Relaxed structures: Fm-3m PbS(100) on Fm-3m CaO(100)

5 cells of PbS(100) on 8 of CaO(100), with [031] along [001]; the film is strained by +2.0% and +2.0% in the plane and −0.4% along its normal. The learned potential PET-MAD placed the film on the substrate, for up to three pairs of terminations. DFT then relaxed up to 6 Å on each side of the interface, with the rest of the substrate held and the rest of the film rigid, and the same atoms of each slab alone.

The interface (64 Ca, 64 O, 40 Pb and 40 S atoms), relaxed in r2SCAN+rVV10:
208
Lattice="6.7783 6.7783 0 -6.7783 6.7783 0 0 0 53.76" pbc="T T F"
O -0.001 3.386 6.718
Ca -1.694 5.081 6.688
Ca 1.696 5.081 6.688
O -3.39 6.775 6.718
O -0.001 6.775 6.718
O 3.389 6.775 6.718
Ca -5.083 8.47 6.688
Ca -1.694 8.47 6.688
Ca 1.696 8.47 6.688
Ca 5.085 8.47 6.688
O -3.39 10.165 6.718
O -0.001 10.165 6.718
O 3.389 10.165 6.718
Ca -1.694 11.859 6.688
Ca 1.696 11.859 6.688
O -0.001 13.554 6.718
O -1.695 1.694 9.063
O 1.694 1.694 9.063
Ca -3.388 3.388 9.053
Ca 0.001 3.388 9.053
O -5.085 5.084 9.063
O -1.695 5.084 9.063
O 1.694 5.084 9.063
O 5.083 5.084 9.063
Ca -6.778 6.777 9.053
Ca -3.389 6.777 9.053
Ca 0.001 6.777 9.053
Ca 3.39 6.777 9.053
O -1.695 8.473 9.063
O 1.694 8.473 9.063
Ca -3.388 10.166 9.053
Ca 0.001 10.166 9.053
O 0 0 11.445
Ca -1.695 1.695 11.445
Ca 1.695 1.695 11.445
O -3.389 3.389 11.445
O 0 3.389 11.445
O 3.389 3.389 11.445
Ca -5.084 5.084 11.445
Ca -1.695 5.084 11.445
Ca 1.695 5.084 11.445
Ca 5.084 5.084 11.445
O -3.389 6.778 11.445
O 0 6.778 11.445
O 3.389 6.778 11.445
Ca -1.695 8.473 11.445
Ca 1.695 8.473 11.445
O 0 10.168 11.445
Ca 0 0 13.842
O -1.695 1.695 13.842
O 1.695 1.695 13.842
Ca -3.389 3.389 13.842
Ca 0 3.389 13.842
Ca 3.389 3.389 13.842
O -5.084 5.084 13.842
O -1.695 5.084 13.842
O 1.695 5.084 13.842
O 5.084 5.084 13.842
Ca -3.389 6.778 13.842
Ca 0 6.778 13.842
Ca 3.389 6.778 13.842
O -1.695 8.473 13.842
O 1.695 8.473 13.842
Ca 0 10.168 13.842
O 0 0 16.238
Ca -1.695 1.695 16.238
Ca 1.695 1.695 16.238
O -3.389 3.389 16.238
O 0 3.389 16.238
O 3.389 3.389 16.238
Ca -5.084 5.084 16.238
Ca -1.695 5.084 16.238
Ca 1.695 5.084 16.238
Ca 5.084 5.084 16.238
O -3.389 6.778 16.238
O 0 6.778 16.238
O 3.389 6.778 16.238
Ca -1.695 8.473 16.238
Ca 1.695 8.473 16.238
O 0 10.168 16.238
Ca 0 0 18.635
O -1.695 1.695 18.635
O 1.695 1.695 18.635
Ca -3.389 3.389 18.635
Ca 0 3.389 18.635
Ca 3.389 3.389 18.635
O -5.084 5.084 18.635
O -1.695 5.084 18.635
O 1.695 5.084 18.635
O 5.084 5.084 18.635
Ca -3.389 6.778 18.635
Ca 0 6.778 18.635
Ca 3.389 6.778 18.635
O -1.695 8.473 18.635
O 1.695 8.473 18.635
Ca 0 10.168 18.635
Ca -1.684 1.688 21.015
O 0.014 3.374 20.99
O 3.411 3.414 21.031
Ca -1.708 5.067 20.995
Ca 1.702 5.096 20.973
O -3.404 6.752 21.049
O -0.02 6.789 20.996
O 3.401 6.794 21.032
Ca -5.064 8.462 21.021
Ca -1.705 8.485 21.02
Ca 1.673 8.485 21.027
O 3.36 10.162 21.05
Ca 5.093 5.103 21.059
O -0.008 10.204 21.081
Ca 1.692 11.855 21.059
O 0.023 13.532 21.079
O 1.678 5.127 23.22
O -1.651 1.708 23.312
Ca 0.051 3.415 23.311
O -1.68 5.016 23.268
Ca -0.04 6.724 23.325
O -5.023 8.497 23.329
O -1.724 8.469 23.32
Ca 3.341 3.433 23.4
Ca -3.307 6.783 23.438
Ca 3.317 6.828 23.387
O 1.623 8.453 23.353
Ca 3.456 10.091 23.434
Ca 0.026 0.109 23.501
Ca -0.066 10.095 23.503
O 5.045 5.162 23.566
O -5.052 5.053 23.682
Pb 1.905 11.621 26.128
Pb 4.774 5.698 26.233
S 2.133 4.581 26.391
S -2.128 6.008 26.398
S -6.152 7.347 26.421
S 3.356 8.74 26.364
S -0.644 10.034 26.419
Pb -0.958 3.364 26.502
Pb 0.808 7.544 26.477
Pb -3.573 8.664 26.497
S -0.754 3.305 29.191
Pb 2.038 4.667 29.204
Pb -2.158 6.024 29.225
S 0.692 7.378 29.193
S -3.453 8.702 29.236
S 4.719 5.955 29.264
Pb -6.205 7.283 29.277
Pb 3.33 8.754 29.252
Pb -0.674 10.129 29.309
S 1.987 11.436 29.335
Pb -0.723 3.304 32.287
S 1.989 4.659 32.287
S -2.078 6.015 32.287
Pb 4.7 6.015 32.287
S -6.145 7.371 32.287
Pb 0.633 7.371 32.287
Pb -3.434 8.726 32.287
S 3.344 8.726 32.287
S -0.723 10.082 32.287
Pb 1.989 11.438 32.287
S -0.723 3.304 35.246
Pb 1.989 4.659 35.246
Pb -2.078 6.015 35.246
S 4.7 6.015 35.246
Pb -6.145 7.371 35.246
S 0.633 7.371 35.246
S -3.434 8.726 35.246
Pb 3.344 8.726 35.246
Pb -0.723 10.082 35.246
S 1.989 11.438 35.246
Pb -0.723 3.304 38.206
S 1.989 4.659 38.206
S -2.078 6.015 38.206
Pb 4.7 6.015 38.206
S -6.145 7.371 38.206
Pb 0.633 7.371 38.206
Pb -3.434 8.726 38.206
S 3.344 8.726 38.206
S -0.723 10.082 38.206
Pb 1.989 11.438 38.206
S -0.723 3.304 41.166
Pb 1.989 4.659 41.166
Pb -2.078 6.015 41.166
S 4.7 6.015 41.166
Pb -6.145 7.371 41.166
S 0.633 7.371 41.166
S -3.434 8.726 41.166
Pb 3.344 8.726 41.166
Pb -0.723 10.082 41.166
S 1.989 11.438 41.166
Pb -0.715 3.297 44.269
S 2.011 4.63 44.306
S -2.056 5.986 44.306
Pb 4.708 6.008 44.269
S -6.123 7.342 44.306
Pb 0.641 7.364 44.269
Pb -3.426 8.72 44.269
S 3.367 8.697 44.306
S -0.7 10.053 44.306
Pb 1.997 11.431 44.269
S -0.673 3.22 47.028
S 4.75 5.931 47.028
S 0.683 7.287 47.028
S -3.384 8.642 47.028
S 2.038 11.354 47.028
Pb 0.573 0.681 47.055
Pb 1.929 4.748 47.055
Pb -2.138 6.104 47.055
Pb 3.284 8.816 47.055
Pb -0.783 10.171 47.055

The strained slab of Fm-3m PbS(100) alone (40 Pb and 40 S atoms), relaxed in r2SCAN+rVV10:
80
Lattice="6.7783 6.7783 0 -6.7783 6.7783 0 0 0 34.56" pbc="T T F"
Pb -0.835 3.36 6.948
Pb 0.523 7.428 6.949
Pb -3.543 8.784 6.947
Pb 1.88 11.495 6.948
S 2.084 4.613 6.981
S -1.981 5.969 6.981
Pb 4.588 6.07 6.952
S -6.048 7.328 6.982
S 3.44 8.68 6.983
S -0.624 10.038 6.982
S -0.701 3.293 9.703
Pb 1.982 4.669 9.74
Pb -2.085 6.025 9.741
S 4.728 6.002 9.707
Pb -6.15 7.382 9.742
S 0.657 7.359 9.705
S -3.41 8.715 9.704
Pb 3.336 8.736 9.74
Pb -0.732 10.097 9.742
S 2.013 11.426 9.707
Pb -0.738 3.316 12.844
S 1.973 4.672 12.844
S -2.094 6.027 12.844
Pb 4.684 6.027 12.844
S -6.161 7.383 12.844
Pb 0.617 7.383 12.844
Pb -3.45 8.739 12.844
S 3.329 8.739 12.844
S -0.738 10.094 12.844
Pb 1.973 11.45 12.844
S -0.738 3.316 15.804
Pb 1.973 4.672 15.804
Pb -2.094 6.027 15.804
S 4.684 6.027 15.804
Pb -6.161 7.383 15.804
S 0.617 7.383 15.804
S -3.45 8.739 15.804
Pb 3.329 8.739 15.804
Pb -0.738 10.094 15.804
S 1.973 11.45 15.804
Pb -0.738 3.316 18.764
S 1.973 4.672 18.764
S -2.094 6.027 18.764
Pb 4.684 6.027 18.764
S -6.161 7.383 18.764
Pb 0.617 7.383 18.764
Pb -3.45 8.739 18.764
S 3.329 8.739 18.764
S -0.738 10.094 18.764
Pb 1.973 11.45 18.764
S -0.738 3.316 21.723
Pb 1.973 4.672 21.723
Pb -2.094 6.027 21.723
S 4.684 6.027 21.723
Pb -6.161 7.383 21.723
S 0.617 7.383 21.723
S -3.45 8.739 21.723
Pb 3.329 8.739 21.723
Pb -0.738 10.094 21.723
S 1.973 11.45 21.723
Pb -0.73 3.309 24.826
Pb 4.693 6.02 24.826
Pb 0.626 7.376 24.826
Pb -3.441 8.732 24.826
Pb 1.981 11.443 24.826
S 1.996 4.643 24.863
S -2.071 5.998 24.863
S -6.138 7.354 24.863
S 3.352 8.71 24.863
S -0.716 10.065 24.863
Pb 0.557 0.694 27.613
S -0.689 3.232 27.585
Pb 1.913 4.761 27.613
S 4.734 5.943 27.585
Pb -2.154 6.117 27.613
S 0.667 7.299 27.585
S -3.4 8.655 27.585
Pb 3.269 8.828 27.613
Pb -0.798 10.183 27.613
S 2.023 11.366 27.585
